Relaxed structures from a DFT study of interstitial H near the interface of h-BN on monolayer MoS2

They can include metastable forms and reference structures, such as a clean host or a free molecule. Learned potentials proposed many of the starting structures, and made any amorphous part.

A periodic cell (B126HMo26N126S52, net moment 1 μB), relaxed in r2SCAN+rVV10:
331
Lattice="11.4384 0 0 0 19.8119 0 0 0 16.3476" pbc="T T T"
S 4.995 0.067 1.534
S 1.911 0.82 1.544
S 7.203 2.34 1.542
S 4.124 3.106 1.528
S 1.074 3.885 1.484
S 9.381 4.66 1.481
S 6.32 5.396 1.514
S 3.255 6.165 1.502
S 0.167 6.931 1.496
S 8.516 7.696 1.497
S 5.444 8.448 1.502
S 2.365 9.211 1.5
S 10.72 9.977 1.5
S 7.641 10.737 1.502
S 4.561 11.497 1.504
S 1.479 12.26 1.504
S 9.839 13.024 1.507
S 6.762 13.786 1.51
S 3.68 14.549 1.512
S 0.598 15.309 1.514
S 8.959 16.072 1.518
S 5.879 16.833 1.521
S 2.799 17.597 1.526
S 11.159 18.359 1.537
S 8.078 19.122 1.539
S 10.277 1.579 1.567
Mo 10.734 3.423 2.999
Mo 9.838 6.429 3.048
Mo 0.159 0.303 3.12
Mo 8.511 1.068 3.12
Mo 5.44 1.844 3.091
Mo 2.359 2.606 3.082
Mo 7.642 4.132 3.076
Mo 4.562 4.897 3.07
Mo 1.493 5.662 3.052
Mo 6.762 7.182 3.06
Mo 3.685 7.943 3.058
Mo 0.604 8.707 3.053
Mo 8.96 9.468 3.056
Mo 5.881 10.226 3.059
Mo 2.801 10.988 3.058
Mo 11.159 11.751 3.059
Mo 8.08 12.512 3.062
Mo 5 13.273 3.064
Mo 1.919 14.033 3.066
Mo 10.278 14.796 3.069
Mo 7.2 15.558 3.072
Mo 4.119 16.319 3.076
Mo 1.042 17.074 3.079
Mo 9.396 17.837 3.084
Mo 6.312 18.601 3.085
Mo 3.238 19.367 3.092
S 4.998 0.063 4.645
S 7.189 2.369 4.65
S 4.117 3.125 4.635
S 1.031 3.889 4.607
S 9.416 4.646 4.604
S 6.322 5.411 4.623
S 3.242 6.171 4.619
S 0.164 6.93 4.603
S 8.524 7.692 4.612
S 5.443 8.449 4.615
S 2.36 9.21 4.612
S 10.72 9.971 4.611
S 7.642 10.731 4.615
S 4.56 11.491 4.616
S 1.478 12.252 4.617
S 9.839 13.014 4.62
S 6.761 13.775 4.622
S 3.678 14.536 4.624
S 0.599 15.292 4.628
S 8.958 16.055 4.633
S 5.877 16.819 4.634
S 2.801 17.581 4.639
S 11.162 18.317 4.644
S 8.06 19.087 4.646
S 1.933 0.833 4.651
S 10.25 1.474 4.79
H 10.006 0.489 5.737
B 3.216 4.763 7.946
N 4.579 5.234 7.924
N 2.126 5.706 7.948
B 4.851 6.65 7.918
B 2.4 7.121 7.929
N 6.213 7.121 7.925
N 3.762 7.594 7.916
B 11.387 7.592 7.946
N 1.31 8.065 7.933
B 8.936 8.064 7.941
B 6.485 8.537 7.938
N 10.298 8.536 7.932
B 4.034 9.009 7.949
N 7.847 9.009 7.936
B 1.584 9.48 7.948
B 10.571 9.952 7.931
N 0.495 10.424 7.946
B 8.119 10.424 7.949
N 9.481 10.896 7.934
B 9.753 12.311 7.945
N 10.298 15.14 7.939
B 4.851 0.045 7.97
N 8.665 0.047 8.036
B 2.4 0.518 7.993
N 6.213 0.517 7.989
N 3.761 0.989 7.971
N 1.31 1.462 8.037
B 6.485 1.933 8.006
B 4.034 2.405 7.969
B 1.582 2.878 8.02
N 5.396 2.875 7.973
N 2.943 3.348 7.974
N 0.493 3.82 8.043
B 8.12 3.82 8.037
B 5.669 4.291 7.959
N 7.031 4.762 7.985
B 0.765 5.235 7.993
B 9.753 5.706 8.005
B 7.303 6.177 7.958
N 11.114 6.177 7.986
N 8.664 6.649 7.969
N 5.396 9.481 7.961
N 2.946 9.952 7.973
B 5.668 10.896 7.999
B 3.218 11.367 8.013
N 7.029 11.368 7.987
B 0.767 11.838 7.97
N 4.579 11.839 8.039
N 2.129 12.31 8.014
B 7.301 12.782 7.994
N 11.116 12.782 7.952
B 4.851 13.253 8.045
N 8.663 13.254 7.96
B 2.401 13.724 8.021
N 6.212 13.725 8.029
N 3.762 14.196 8.049
B 11.388 14.196 7.958
N 1.312 14.668 7.988
B 8.935 14.668 7.954
B 6.484 15.139 8.004
B 4.034 15.61 8.02
N 7.845 15.612 7.968
B 1.584 16.082 7.981
N 5.395 16.083 8.008
N 2.945 16.554 7.995
B 10.571 16.555 7.953
N 0.494 17.027 7.962
B 8.118 17.026 7.968
B 5.667 17.497 7.982
N 9.481 17.5 7.968
B 3.217 17.969 7.978
N 7.029 17.971 7.976
B 0.767 18.442 7.988
N 4.578 18.442 7.97
N 2.127 18.914 7.981
B 9.753 18.912 8.018
B 7.301 19.386 7.999
N 11.115 19.387 8.025
B 11.389 0.991 8.066
B 8.935 1.463 8.077
N 10.298 1.933 8.091
N 7.847 2.404 8.057
B 10.57 3.35 8.071
N 9.481 4.291 8.056
N 3.218 4.765 11.248
B 7.03 4.765 11.25
N 0.767 5.237 11.246
B 4.579 5.237 11.246
B 2.128 5.709 11.243
N 9.754 5.709 11.244
N 7.303 6.18 11.241
B 11.116 6.181 11.241
N 4.852 6.652 11.238
B 8.665 6.652 11.239
N 2.401 7.124 11.236
B 6.213 7.124 11.237
B 3.762 7.595 11.235
N 11.388 7.596 11.235
B 1.311 8.067 11.234
N 8.937 8.067 11.234
N 6.486 8.539 11.233
B 10.299 8.539 11.233
N 4.035 9.01 11.233
B 7.848 9.01 11.233
N 1.583 9.482 11.232
B 5.396 9.482 11.233
B 2.945 9.954 11.233
N 10.571 9.954 11.233
B 0.494 10.426 11.234
N 8.12 10.425 11.233
N 5.669 10.897 11.235
B 9.482 10.897 11.235
N 3.217 11.369 11.236
B 7.031 11.369 11.236
N 0.766 11.841 11.237
B 4.579 11.841 11.238
B 2.128 12.312 11.239
N 9.754 12.312 11.24
N 7.303 12.784 11.241
B 11.116 12.784 11.242
N 4.852 13.256 11.243
B 8.664 13.256 11.244
N 2.4 13.728 11.245
B 6.213 13.728 11.246
B 3.762 14.199 11.248
N 11.388 14.199 11.249
N 4.852 0.048 11.269
B 8.664 0.048 11.275
N 2.401 0.52 11.27
B 6.213 0.52 11.271
B 3.762 0.992 11.268
N 11.388 0.991 11.273
B 1.312 1.463 11.269
N 8.937 1.463 11.271
N 6.486 1.935 11.266
B 10.299 1.935 11.27
N 4.035 2.406 11.262
B 7.847 2.407 11.266
N 1.584 2.878 11.261
B 5.396 2.878 11.26
B 2.945 3.35 11.258
N 10.571 3.35 11.26
B 0.494 3.822 11.257
N 8.12 3.822 11.257
N 5.669 4.293 11.252
B 9.482 4.294 11.254
B 1.311 14.671 11.252
N 8.937 14.671 11.252
N 6.486 15.143 11.253
B 10.299 15.142 11.256
N 4.035 15.615 11.255
B 7.847 15.614 11.257
N 1.584 16.086 11.26
B 5.396 16.086 11.258
B 2.946 16.558 11.261
N 10.571 16.558 11.265
B 0.494 17.029 11.267
N 8.12 17.03 11.266
N 5.669 17.502 11.265
B 9.482 17.501 11.27
N 3.218 17.973 11.267
B 7.03 17.973 11.269
N 0.767 18.445 11.272
B 4.58 18.445 11.268
B 2.129 18.916 11.271
N 9.754 18.916 11.274
N 7.303 19.388 11.272
B 11.116 19.388 11.275
N 9.482 4.295 14.442
N 4.58 11.844 14.433
B 4.852 13.258 14.438
N 3.763 14.201 14.444
N 8.666 0.051 14.528
B 11.388 0.995 14.505
N 1.311 1.466 14.514
B 8.938 1.466 14.491
B 6.488 1.937 14.531
N 10.299 1.938 14.466
N 7.849 2.409 14.486
B 1.583 2.881 14.504
N 5.398 2.88 14.547
N 2.945 3.353 14.537
B 10.571 3.352 14.451
N 0.494 3.824 14.464
B 8.121 3.823 14.475
B 5.67 4.295 14.541
B 3.218 4.767 14.546
N 7.032 4.766 14.509
B 0.766 5.239 14.491
N 2.128 5.711 14.532
B 9.754 5.71 14.473
B 7.304 6.182 14.519
N 11.115 6.182 14.485
N 8.665 6.653 14.5
B 2.401 7.126 14.54
N 6.215 7.126 14.546
B 11.388 7.597 14.518
N 1.312 8.069 14.53
B 8.937 8.069 14.522
B 6.486 8.542 14.528
N 10.299 8.54 14.529
B 4.036 9.014 14.516
N 7.848 9.013 14.527
B 1.585 9.485 14.515
N 5.397 9.486 14.503
N 2.947 9.957 14.491
B 10.572 9.956 14.533
N 0.496 10.428 14.519
B 8.12 10.429 14.517
B 5.669 10.901 14.469
N 9.482 10.9 14.533
B 3.219 11.372 14.457
N 7.031 11.372 14.482
B 0.769 11.843 14.503
N 2.13 12.315 14.461
B 9.754 12.315 14.532
B 7.302 12.787 14.486
N 11.117 12.786 14.529
N 8.664 13.258 14.525
B 2.402 13.729 14.468
N 6.213 13.73 14.459
B 11.389 14.201 14.54
N 1.313 14.672 14.514
B 6.485 15.144 14.501
B 4.035 15.615 14.489
N 7.847 15.616 14.546
B 1.585 16.087 14.538
N 5.396 16.088 14.505
N 2.946 16.559 14.525
B 5.669 17.503 14.547
N 11.117 19.392 14.54
B 4.853 0.05 14.567
B 2.401 0.523 14.551
N 6.215 0.522 14.554
N 3.763 0.994 14.565
B 4.035 2.409 14.554
N 4.58 5.239 14.563
B 4.853 6.654 14.557
N 3.763 7.599 14.552
B 8.937 14.673 14.55
N 10.299 15.144 14.572
B 10.572 16.56 14.579
N 0.495 17.031 14.573
B 8.12 17.032 14.567
N 9.482 17.504 14.582
B 3.218 17.974 14.554
N 7.031 17.975 14.563
B 0.767 18.448 14.561
N 4.58 18.446 14.563
N 2.129 18.919 14.562
B 9.755 18.92 14.552
B 7.304 19.391 14.551

A periodic cell (B126HMo26N126S52, charge +1), relaxed in r2SCAN+rVV10:
331
Lattice="11.4384 0 0 0 19.8119 0 0 0 16.3476" pbc="T T T"
S 8.09 0.008 1.506
S 5.017 0.77 1.51
S 1.945 1.537 1.507
S 10.297 2.302 1.507
S 7.216 3.059 1.512
S 4.141 3.82 1.513
S 1.062 4.585 1.514
S 9.42 5.346 1.515
S 6.34 6.103 1.516
S 3.26 6.866 1.518
S 0.181 7.63 1.518
S 8.542 8.389 1.519
S 5.462 9.151 1.519
S 2.38 9.914 1.519
S 10.74 10.675 1.519
S 7.663 11.437 1.519
S 4.582 12.198 1.519
S 1.501 12.957 1.517
S 9.86 13.718 1.516
S 6.78 14.481 1.516
S 3.701 15.242 1.516
S 0.622 15.998 1.51
S 8.973 16.763 1.509
S 5.897 17.529 1.513
S 2.824 18.29 1.508
S 11.178 19.054 1.509
Mo 3.258 0.26 3.064
Mo 0.182 1.034 3.058
Mo 8.537 1.786 3.064
Mo 5.458 2.547 3.068
Mo 2.382 3.312 3.068
Mo 10.739 4.075 3.069
Mo 7.66 4.833 3.071
Mo 4.581 5.595 3.072
Mo 1.501 6.359 3.073
Mo 9.861 7.12 3.074
Mo 6.782 7.88 3.075
Mo 3.701 8.643 3.075
Mo 0.621 9.406 3.075
Mo 8.982 10.168 3.075
Mo 5.903 10.929 3.076
Mo 2.821 11.691 3.075
Mo 11.18 12.453 3.074
Mo 8.101 13.214 3.074
Mo 5.021 13.975 3.074
Mo 1.941 14.735 3.072
Mo 10.299 15.498 3.068
Mo 7.217 16.26 3.07
Mo 4.14 17.022 3.07
Mo 1.066 17.777 3.062
Mo 9.406 18.545 3.059
Mo 6.334 19.311 3.067
S 8.093 0.008 4.619
S 5.015 0.769 4.622
S 1.941 1.534 4.619
S 10.298 2.297 4.619
S 7.218 3.054 4.623
S 4.141 3.816 4.626
S 1.061 4.581 4.626
S 9.42 5.341 4.627
S 6.341 6.1 4.629
S 3.26 6.864 4.63
S 0.181 7.628 4.63
S 8.542 8.388 4.631
S 5.462 9.15 4.631
S 2.38 9.914 4.632
S 10.741 10.676 4.631
S 7.664 11.438 4.631
S 4.582 12.2 4.631
S 1.501 12.96 4.631
S 9.861 13.724 4.628
S 6.781 14.485 4.629
S 3.701 15.245 4.628
S 0.621 16.004 4.623
S 8.975 16.768 4.621
S 5.897 17.532 4.624
S 2.821 18.292 4.621
S 11.176 19.057 4.59
H 11.108 19.166 6.705
N 11.105 19.174 7.768
N 5.388 2.662 7.937
B 5.661 4.082 7.946
B 9.747 12.096 7.946
N 11.109 12.57 7.933
B 2.397 0.308 8.007
N 6.2 0.303 7.982
N 3.748 0.775 7.971
B 11.389 0.838 8.008
N 1.302 1.253 8.028
B 8.921 1.254 8.024
B 6.474 1.72 7.966
N 10.289 1.725 8.042
B 4.026 2.195 7.955
N 7.84 2.189 7.984
B 1.58 2.681 8.003
N 2.938 3.138 7.965
B 10.563 3.153 8.014
N 0.486 3.611 7.997
B 8.111 3.611 7.97
N 9.473 4.082 7.981
B 3.213 4.558 7.96
N 7.024 4.55 7.952
B 0.761 5.032 7.968
N 4.574 5.024 7.957
N 2.123 5.497 7.965
B 9.746 5.502 7.962
B 7.296 5.97 7.974
N 11.109 5.968 7.953
B 4.847 6.441 7.997
N 8.657 6.44 7.965
B 2.396 6.914 7.987
N 6.208 6.911 8.008
N 3.758 7.382 8.021
B 11.382 7.386 7.957
N 1.306 7.854 7.978
B 8.93 7.857 7.975
B 6.48 8.326 8.033
N 10.292 8.326 7.955
B 4.03 8.797 8.047
N 7.841 8.798 8.011
B 1.579 9.269 7.992
N 2.94 9.738 8.035
B 10.565 9.741 7.956
N 0.489 10.211 7.962
B 8.113 10.211 7.999
B 5.662 10.681 8.049
N 9.474 10.684 7.959
B 3.213 11.151 8.023
N 7.023 11.154 8.022
B 0.761 11.624 7.957
N 4.573 11.623 8.039
N 2.123 12.095 7.982
B 7.295 12.566 7.988
B 4.845 13.034 8.002
N 8.657 13.042 7.954
B 2.396 13.505 7.975
N 6.205 13.51 7.986
N 3.756 13.98 7.979
B 11.382 13.98 7.952
N 1.306 14.453 7.967
B 8.927 14.452 7.962
B 6.475 14.92 7.972
N 10.292 14.931 7.963
B 4.029 15.39 7.973
N 7.838 15.397 7.978
B 1.585 15.856 7.997
N 5.388 15.868 7.966
N 2.938 16.34 7.989
B 10.561 16.333 8.003
N 0.489 16.811 8.02
B 8.098 16.804 8.01
B 5.657 17.279 7.979
N 9.469 17.284 8.03
B 3.22 17.747 8.003
N 7.02 17.755 8.003
B 0.804 18.188 8.001
N 4.571 18.227 7.982
N 2.122 18.699 8.025
B 9.686 18.68 8.01
B 7.278 19.168 8.017
B 4.84 19.642 7.976
N 8.65 19.643 8.043
N 5.391 9.268 8.065
N 2.393 0.306 11.238
N 11.38 0.777 11.216
N 8.929 1.25 11.236
B 1.305 1.251 11.239
B 10.29 1.724 11.238
N 1.576 2.665 11.244
N 10.563 3.136 11.243
B 0.486 3.61 11.25
N 1.575 15.872 11.247
N 10.563 16.344 11.238
B 0.486 16.813 11.241
N 8.112 16.816 11.247
B 9.473 17.285 11.241
N 3.21 17.76 11.248
N 0.759 18.231 11.217
B 2.123 18.703 11.241
N 9.746 18.703 11.217
N 7.295 19.175 11.246
B 11.108 19.175 11.233
B 8.655 19.648 11.24
B 6.205 0.307 11.256
B 3.756 0.779 11.254
N 6.478 1.721 11.253
N 4.027 2.193 11.253
B 7.838 2.195 11.252
B 5.389 2.666 11.258
B 2.938 3.138 11.255
N 8.111 3.608 11.251
N 5.66 4.08 11.256
B 9.473 4.082 11.253
N 3.209 4.551 11.255
B 7.022 4.553 11.257
N 0.758 5.023 11.252
B 4.571 5.024 11.257
B 2.12 5.496 11.256
N 9.745 5.495 11.253
N 7.294 5.966 11.255
B 11.107 5.967 11.255
N 4.843 6.438 11.255
B 8.656 6.439 11.256
N 2.392 6.909 11.254
B 6.205 6.911 11.256
B 3.754 7.382 11.256
N 11.379 7.381 11.254
B 1.302 7.853 11.256
N 8.928 7.853 11.254
N 6.477 8.325 11.254
B 10.29 8.325 11.256
N 4.026 8.796 11.254
B 7.839 8.796 11.256
N 1.575 9.268 11.255
B 5.388 9.268 11.256
B 2.936 9.739 11.256
N 10.562 9.74 11.255
B 0.485 10.211 11.257
N 8.111 10.212 11.255
N 5.66 10.684 11.255
B 9.473 10.682 11.257
N 3.209 11.155 11.256
B 7.022 11.154 11.257
N 0.758 11.627 11.256
B 4.571 11.626 11.258
B 2.12 12.097 11.259
N 9.745 12.098 11.256
N 7.294 12.57 11.257
B 11.107 12.568 11.258
N 4.843 13.042 11.259
B 8.656 13.04 11.259
N 2.392 13.514 11.258
B 6.205 13.512 11.261
B 3.754 13.984 11.261
N 11.38 13.985 11.254
B 1.303 14.455 11.257
N 8.929 14.457 11.255
N 6.478 14.929 11.259
B 10.29 14.926 11.254
N 4.027 15.401 11.258
B 7.839 15.399 11.258
B 5.389 15.871 11.261
B 2.938 16.343 11.255
N 5.661 17.288 11.257
B 7.022 17.759 11.255
B 4.572 18.231 11.258
N 4.844 19.647 11.254
B 11.378 0.778 14.444
N 5.388 9.269 14.441
B 9.745 18.703 14.446
N 11.107 19.175 14.421
B 2.39 0.307 14.496
N 6.205 0.305 14.537
N 3.752 0.778 14.539
N 1.301 1.25 14.471
B 8.928 1.249 14.475
B 6.477 1.721 14.547
N 10.289 1.721 14.455
N 7.839 2.192 14.521
B 1.574 2.665 14.514
B 10.561 3.136 14.502
N 0.484 3.607 14.519
B 8.111 3.608 14.538
N 9.473 4.079 14.531
B 0.758 5.024 14.543
N 2.12 5.495 14.543
B 9.745 5.495 14.547
B 7.293 5.968 14.532
B 4.843 6.44 14.509
N 8.655 6.439 14.54
B 2.393 6.911 14.519
N 6.205 6.912 14.497
N 3.754 7.383 14.484
B 11.38 7.383 14.549
N 1.304 7.854 14.527
B 8.927 7.855 14.53
B 6.476 8.327 14.473
N 10.29 8.326 14.55
B 4.027 8.797 14.46
N 7.838 8.798 14.494
B 1.576 9.269 14.514
N 2.937 9.74 14.472
N 0.486 10.212 14.546
B 8.11 10.213 14.508
B 5.659 10.684 14.46
N 9.472 10.684 14.549
B 3.209 11.155 14.487
N 7.021 11.156 14.486
N 4.57 11.627 14.47
N 2.12 12.098 14.53
B 7.293 12.57 14.524
B 4.842 13.041 14.511
B 2.392 13.513 14.543
N 6.204 13.514 14.527
N 3.753 13.985 14.537
B 6.477 14.928 14.546
N 10.29 14.931 14.549
B 4.025 15.4 14.548
N 7.839 15.402 14.543
B 1.574 15.873 14.528
N 2.936 16.345 14.536
B 10.562 16.345 14.502
N 0.485 16.817 14.486
B 8.112 16.816 14.514
B 5.66 17.288 14.545
N 9.473 17.288 14.473
B 3.208 17.76 14.523
N 7.022 17.76 14.52
B 0.757 18.232 14.46
N 4.57 18.232 14.543
N 2.118 18.704 14.481
B 7.295 19.174 14.505
B 4.842 19.646 14.543
N 8.656 19.646 14.457
B 4.025 2.193 14.559
N 5.388 2.664 14.575
N 2.935 3.136 14.552
B 5.66 4.081 14.563
B 3.209 4.553 14.552
N 7.022 4.552 14.555
N 4.571 5.024 14.551
N 11.107 5.967 14.555
B 10.562 9.741 14.551
B 0.758 11.627 14.554
B 9.744 12.099 14.565
N 11.107 12.571 14.58
N 8.655 13.043 14.559
B 11.379 13.986 14.565
N 1.303 14.458 14.555
B 8.928 14.457 14.553
N 5.387 15.873 14.555

A periodic cell (B126HMo26N126S52, net moment 1 μB), relaxed in r2SCAN+rVV10:
331
Lattice="11.4384 0 0 0 19.8119 0 0 0 16.3476" pbc="T T T"
S 1.399 0.068 1.51
S 9.754 0.832 1.509
S 6.676 1.594 1.512
S 3.598 2.357 1.51
S 0.517 3.12 1.508
S 8.874 3.882 1.511
S 5.797 4.643 1.513
S 2.719 5.404 1.513
S 11.075 6.167 1.513
S 7.993 6.93 1.514
S 4.918 7.689 1.515
S 1.84 8.451 1.515
S 10.195 9.214 1.515
S 7.115 9.974 1.515
S 4.039 10.734 1.516
S 0.959 11.497 1.516
S 9.316 12.256 1.516
S 6.236 13.015 1.516
S 3.157 13.778 1.516
S 0.078 14.539 1.515
S 8.436 15.3 1.514
S 5.356 16.062 1.515
S 2.277 16.825 1.512
S 10.636 17.587 1.511
S 7.556 18.352 1.512
S 4.477 19.116 1.512
Mo 7.993 0.32 3.063
Mo 4.915 1.085 3.063
Mo 1.837 1.853 3.06
Mo 10.198 2.613 3.061
Mo 7.117 3.372 3.064
Mo 4.038 4.134 3.065
Mo 0.958 4.896 3.066
Mo 9.315 5.659 3.066
Mo 6.237 6.42 3.067
Mo 3.159 7.181 3.068
Mo 0.078 7.944 3.068
Mo 8.436 8.706 3.069
Mo 5.358 9.466 3.07
Mo 2.28 10.228 3.07
Mo 10.637 10.989 3.069
Mo 7.557 11.749 3.07
Mo 4.478 12.51 3.07
Mo 1.399 13.272 3.069
Mo 9.757 14.033 3.068
Mo 6.676 14.793 3.069
Mo 3.597 15.556 3.068
Mo 0.52 16.319 3.065
Mo 8.874 17.081 3.065
Mo 5.797 17.844 3.066
Mo 2.719 18.604 3.062
Mo 11.075 19.37 3.055
S 1.4 0.07 4.604
S 9.755 0.833 4.608
S 6.675 1.593 4.615
S 3.597 2.356 4.614
S 0.517 3.117 4.615
S 8.875 3.88 4.616
S 5.797 4.64 4.618
S 2.719 5.401 4.619
S 11.075 6.165 4.62
S 7.994 6.927 4.62
S 4.918 7.688 4.622
S 1.84 8.45 4.622
S 10.195 9.213 4.622
S 7.116 9.973 4.623
S 4.039 10.734 4.623
S 0.959 11.497 4.622
S 9.317 12.257 4.622
S 6.237 13.016 4.623
S 3.157 13.779 4.622
S 0.078 14.542 4.619
S 8.437 15.302 4.62
S 5.356 16.064 4.62
S 2.276 16.828 4.618
S 10.637 17.59 4.612
S 7.557 18.354 4.617
S 4.476 19.117 4.616
H 11.274 19.616 6.545
N 11.271 19.62 7.59
B 2.566 0.756 7.94
B 0.119 1.289 7.856
N 1.47 1.702 7.921
B 9.088 1.704 7.934
N 10.458 2.174 7.926
N 8.007 2.639 7.949
N 5.555 3.111 7.949
B 5.829 4.531 7.943
N 6.376 7.359 7.949
B 6.648 8.775 7.941
N 5.558 9.717 7.927
B 8.282 10.661 7.948
B 5.831 11.132 7.926
B 3.379 11.602 7.949
N 7.193 11.605 7.93
N 4.741 12.076 7.937
N 11.277 13.02 7.947
B 0.112 14.43 7.944
B 10.728 16.783 7.943
N 0.657 17.261 7.937
B 0.973 18.636 7.873
B 9.851 19.129 7.886
B 5.007 0.279 8.015
N 8.818 0.28 7.959
N 6.367 0.752 8.013
N 3.917 1.224 7.972
B 6.641 2.169 7.963
B 4.194 2.644 7.957
B 1.748 3.131 7.968
N 3.106 3.588 7.971
B 10.732 3.604 7.98
N 0.655 4.061 8.001
B 8.28 4.061 7.959
N 9.642 4.532 7.997
B 3.379 5.008 7.982
N 7.192 4.999 7.952
B 0.929 5.482 8.033
N 4.74 5.473 7.958
N 2.289 5.947 8.027
B 9.916 5.951 8.024
B 7.465 6.418 7.964
B 5.013 6.89 7.958
N 8.826 6.888 8.007
B 2.562 7.364 8.021
N 3.923 7.831 7.982
N 1.472 8.304 8.049
B 9.099 8.305 8.002
N 10.46 8.775 8.038
B 4.196 9.246 7.957
N 8.01 9.246 7.96
B 1.745 9.718 8.007
N 3.106 10.188 7.971
B 10.732 10.189 8.001
N 0.655 10.661 7.999
N 9.643 11.133 7.966
B 0.928 12.074 7.96
N 2.29 12.546 7.953
B 9.915 12.546 7.95
B 7.463 13.018 7.956
B 5.014 13.488 7.971
N 8.826 13.493 7.959
B 2.565 13.956 7.964
N 6.374 13.963 7.99
N 3.924 14.433 7.994
N 1.474 14.903 7.962
B 9.094 14.903 7.978
B 6.643 15.373 8.034
N 10.459 15.381 7.954
B 4.199 15.841 8.03
N 8.006 15.849 8.034
B 1.754 16.306 7.976
N 3.107 16.789 8.023
B 8.264 17.256 8.033
N 9.636 17.736 7.97
B 3.388 18.196 8.02
N 2.288 19.147 7.954
B 7.445 19.618 8.021
N 11.277 6.418 8.06
B 0.111 7.835 8.054
N 5.556 16.319 8.068
B 5.824 17.729 8.071
N 7.186 18.206 8.065
N 4.738 18.677 8.058
N 5.015 0.288 11.245
B 8.826 0.288 11.233
N 2.564 0.759 11.231
B 6.377 0.76 11.247
N 0.113 1.23 11.213
B 3.927 1.232 11.245
B 1.476 1.704 11.233
N 9.1 1.702 11.228
N 6.649 2.175 11.243
B 10.461 2.176 11.232
N 4.198 2.646 11.244
B 8.01 2.648 11.242
N 1.747 3.117 11.237
B 5.56 3.119 11.248
B 3.109 3.591 11.247
N 10.734 3.589 11.236
B 0.657 4.062 11.244
N 8.283 4.061 11.243
N 5.832 4.532 11.246
B 9.644 4.534 11.246
N 3.381 5.004 11.247
B 7.193 5.006 11.248
N 0.929 5.475 11.246
B 4.742 5.477 11.249
B 2.291 5.949 11.25
N 9.916 5.947 11.247
N 7.465 6.419 11.247
B 11.278 6.42 11.25
N 5.014 6.891 11.247
B 8.827 6.892 11.249
N 2.563 7.362 11.248
B 6.376 7.363 11.249
N 0.112 7.834 11.248
B 3.925 7.835 11.249
B 1.474 8.306 11.249
N 9.099 8.306 11.248
N 6.648 8.778 11.247
B 10.461 8.778 11.249
N 4.197 9.249 11.247
B 8.01 9.249 11.249
N 1.746 9.721 11.247
B 5.559 9.721 11.249
B 3.108 10.193 11.249
N 10.733 10.193 11.247
B 0.657 10.664 11.249
N 8.282 10.665 11.248
N 5.831 11.136 11.249
B 9.644 11.135 11.249
N 3.38 11.608 11.248
B 7.193 11.607 11.25
N 0.929 12.08 11.247
B 2.291 12.55 11.25
N 9.917 12.551 11.247
N 7.465 13.023 11.25
B 11.278 13.021 11.248
B 8.827 13.493 11.25
N 2.563 13.967 11.249
N 0.112 14.438 11.243
B 1.474 14.908 11.247
N 9.1 14.91 11.245
B 10.461 15.379 11.243
B 8.01 15.852 11.249
N 1.746 16.325 11.239
B 3.109 16.796 11.248
N 10.734 16.797 11.229
B 0.657 17.266 11.234
N 8.284 17.269 11.239
N 5.832 17.741 11.249
B 9.644 17.738 11.234
N 3.381 18.213 11.24
B 7.194 18.212 11.248
N 0.929 18.684 11.215
B 4.743 18.684 11.25
B 2.293 19.156 11.235
N 9.918 19.156 11.214
N 7.467 19.628 11.238
B 11.279 19.628 11.227
B 4.742 12.079 11.251
N 5.014 13.495 11.251
B 6.376 13.965 11.253
B 3.925 14.437 11.253
N 6.649 15.382 11.251
N 4.197 15.854 11.25
B 5.56 16.324 11.254
N 11.28 6.422 14.436
B 0.114 7.837 14.44
N 1.475 8.309 14.443
N 5.561 16.328 14.437
B 5.833 17.742 14.437
N 7.194 18.215 14.436
N 4.744 18.685 14.447
B 5.016 0.288 14.484
N 8.827 0.289 14.507
B 2.565 0.761 14.533
N 6.377 0.76 14.484
N 3.927 1.232 14.515
N 1.476 1.705 14.549
B 9.1 1.705 14.533
B 6.649 2.175 14.526
N 10.463 2.177 14.542
B 4.199 2.648 14.535
N 8.011 2.648 14.532
B 1.748 3.121 14.53
N 5.56 3.119 14.54
N 3.109 3.592 14.528
B 10.736 3.593 14.518
N 0.659 4.065 14.499
B 8.285 4.064 14.53
B 5.833 4.535 14.546
N 9.647 4.536 14.5
B 3.381 5.008 14.514
N 7.195 5.007 14.538
B 0.931 5.48 14.466
N 4.743 5.479 14.533
N 2.292 5.951 14.468
B 9.919 5.951 14.473
B 7.468 6.422 14.527
B 5.015 6.895 14.534
N 8.83 6.893 14.485
B 2.564 7.366 14.472
N 6.378 7.365 14.542
N 3.925 7.837 14.509
B 9.102 8.308 14.49
N 10.463 8.78 14.454
B 4.198 9.252 14.535
N 8.013 9.251 14.531
B 1.747 9.723 14.485
N 3.108 10.195 14.521
B 10.735 10.194 14.491
N 0.658 10.666 14.492
B 8.285 10.666 14.544
N 9.646 11.138 14.524
B 3.382 11.61 14.545
B 0.931 12.081 14.532
N 2.292 12.554 14.541
B 9.918 12.553 14.541
B 7.467 13.027 14.54
N 11.28 13.025 14.544
B 5.017 13.498 14.528
N 8.829 13.498 14.534
B 2.566 13.969 14.536
N 6.378 13.971 14.509
B 0.114 14.441 14.546
N 3.928 14.442 14.508
N 1.476 14.913 14.537
B 9.1 14.913 14.515
B 6.65 15.385 14.47
N 10.462 15.385 14.529
B 4.2 15.856 14.475
N 8.011 15.857 14.468
B 1.749 16.327 14.522
N 3.111 16.799 14.481
B 10.734 16.799 14.525
N 0.659 17.271 14.531
B 8.283 17.271 14.467
N 9.645 17.743 14.497
B 3.383 18.213 14.483
B 0.931 18.686 14.538
N 2.293 19.157 14.518
B 9.917 19.158 14.521
B 7.466 19.629 14.476
N 11.279 19.629 14.546
B 0.114 1.233 14.553
B 6.651 8.78 14.551
N 5.56 9.723 14.565
B 5.833 11.139 14.568
N 7.195 11.611 14.563
N 4.744 12.083 14.558
